Relaxed surfaces of Ba3GeO (Pnma)

Miller indices refer to the conventional cell with roughly a = 7.7 Å, b = 10.8 Å, c = 7.6 Å. A slab's termination, or an adsorbate's site, needn't be the most stable one. Unless it was free, the lattice is the bulk crystal's, which may come from another functional.

A (100) slab (24 Ba, 8 Ge and 8 O atoms), relaxed in r2SCAN:
40
Lattice="7.5495 0 0 0 10.7677 0 0 0 30.5522" pbc="T T F"
Ba 1.44 0.096 8.19
Ba 1.44 5.288 8.19
Ba 4.25 2.692 9.382
O 3.522 0.119 9.609
O 3.522 5.264 9.609
Ge 0.325 8.076 9.734
Ba 3.64 8.076 9.7
Ge 0.158 2.692 9.88
Ba 5.96 5.655 11.071
Ba 5.96 10.496 11.071
Ba 2.189 0.362 11.849
Ba 2.189 5.022 11.849
Ge 3.932 8.076 13.059
O 7.468 0.004 13.344
Ba 7.03 2.692 13.296
O 7.468 5.38 13.344
Ba 0.492 8.076 13.364
Ge 3.758 2.692 13.656
Ba 5.391 5.783 14.952
Ba 5.391 10.368 14.952
Ba 1.616 0.399 15.6
Ba 1.616 4.984 15.6
Ge 7.533 8.076 16.896
Ba 4.266 2.692 17.188
O 3.693 5.388 17.208
O 3.693 10.764 17.208
Ba 3.255 8.076 17.256
Ge 0.158 2.692 17.493
Ba 5.963 5.746 18.703
Ba 5.963 10.406 18.703
Ba 2.185 0.272 19.482
Ba 2.185 5.112 19.482
Ge 3.932 8.076 20.672
Ge 4.099 2.692 20.818
Ba 7.415 2.692 20.852
O 7.297 5.503 20.943
O 7.297 10.648 20.943
Ba 0.475 8.076 21.17
Ba 5.215 5.479 22.362
Ba 5.215 10.672 22.362

A (001) slab (24 Ba, 8 Ge and 8 O atoms), relaxed in r2SCAN with the first 16 atoms held:
40
Lattice="7.6395 0 0 0 10.7677 0 0 0 30.3682" pbc="T T F"
Ba 7.516 8.076 12.736
Ge 3.578 2.692 13.219
O 0 0 13.297
O 0 5.384 13.297
Ge 4.062 8.076 13.374
Ba 0.124 2.692 13.857
Ba 2.173 5.801 14.919
Ba 2.173 10.35 14.919
Ba 5.993 5.801 15.45
Ba 5.993 10.35 15.45
Ba 3.944 2.692 16.511
Ge 0.242 8.076 16.994
O 3.82 0 17.071
Ge 7.398 2.692 17.149
O 3.82 5.384 17.071
Ba 3.696 8.076 17.632
Ba 6.193 5.452 8.127
Ba 6.193 10.699 8.127
Ba 3.672 2.692 9.211
O 4.089 0.065 9.572
O 4.089 5.319 9.572
Ge 7.47 8.076 9.577
Ge 7.334 2.692 9.727
Ba 3.727 8.076 9.827
Ba 1.606 0.266 11.062
Ba 1.606 5.118 11.062
Ba 5.425 0.345 11.798
Ba 5.425 5.038 11.798
Ba 1.606 0.345 18.57
Ba 1.606 5.038 18.57
Ba 5.426 0.266 19.306
Ba 5.426 5.118 19.306
Ba 7.547 8.076 20.541
Ge 3.515 2.692 20.642
O 0.27 0.065 20.796
O 0.27 5.319 20.796
Ge 3.651 8.076 20.791
Ba 7.492 2.692 21.157
Ba 2.374 5.452 22.241
Ba 2.374 10.699 22.241

A (120) slab (36 Ba, 12 Ge and 12 O atoms), relaxed in r2SCAN:
60
Lattice="7.5495 0 0 0 18.692 0 0 0 28.6233" pbc="T T F"
Ba 6.478 4.403 8.028
Ba 1.168 13.837 8.1
Ba 3.302 1.896 8.978
Ba 4.26 11.239 9.005
Ge 0.036 1.462 9.122
Ba 5.664 17.314 9.062
O 0.041 6.225 9.151
O 7.424 15.59 9.15
Ba 1.707 8.111 9.322
Ge 7.53 10.986 9.303
Ba 5.707 7.601 10.223
Ba 1.649 17.139 10.267
O 3.801 0.105 10.821
Ge 4.126 4.67 10.766
O 3.78 9.493 10.842
Ge 3.398 14.163 10.857
Ba 0.812 4.784 11.141
Ba 6.72 14.06 11.099
Ba 5.824 1.645 11.79
Ba 1.975 11.22 11.973
Ba 5.885 10.563 12.444
Ba 1.983 1.423 12.577
Ba 4.325 17.044 12.953
Ba 3.22 7.869 13.137
Ge 7.521 7.706 13.152
Ge 0.042 17.305 13.29
O 0.077 3.121 13.36
O 7.487 12.486 13.388
Ba 5.528 4.825 13.748
Ba 1.728 14.443 13.869
Ba 5.503 13.657 14.755
Ba 1.754 4.584 14.875
O 3.712 15.615 15.235
O 3.851 6.287 15.264
Ge 3.817 10.796 15.333
Ba 6.995 1.54 15.486
Ge 3.746 1.703 15.471
Ba 0.55 11.057 15.67
Ba 5.758 7.986 16.047
Ba 2.11 17.537 16.179
Ba 5.75 16.881 16.651
Ba 2.049 7.764 16.833
Ba 4.587 4.625 17.483
Ba 2.946 14.04 17.524
O 0.026 9.303 17.802
Ge 7.173 13.937 17.766
O 0.005 18.607 17.781
Ge 0.351 4.739 17.858
Ba 1.932 1.808 18.401
Ba 5.424 10.962 18.356
Ba 5.482 1.298 19.301
Ge 3.755 17.115 19.32
O 3.816 3.184 19.472
Ge 3.81 7.947 19.502
O 3.649 12.511 19.473
Ba 7.077 7.513 19.646
Ba 1.889 10.786 19.561
Ba 0.485 16.862 19.619
Ba 4.943 14.264 20.524
Ba 2.703 5.006 20.595
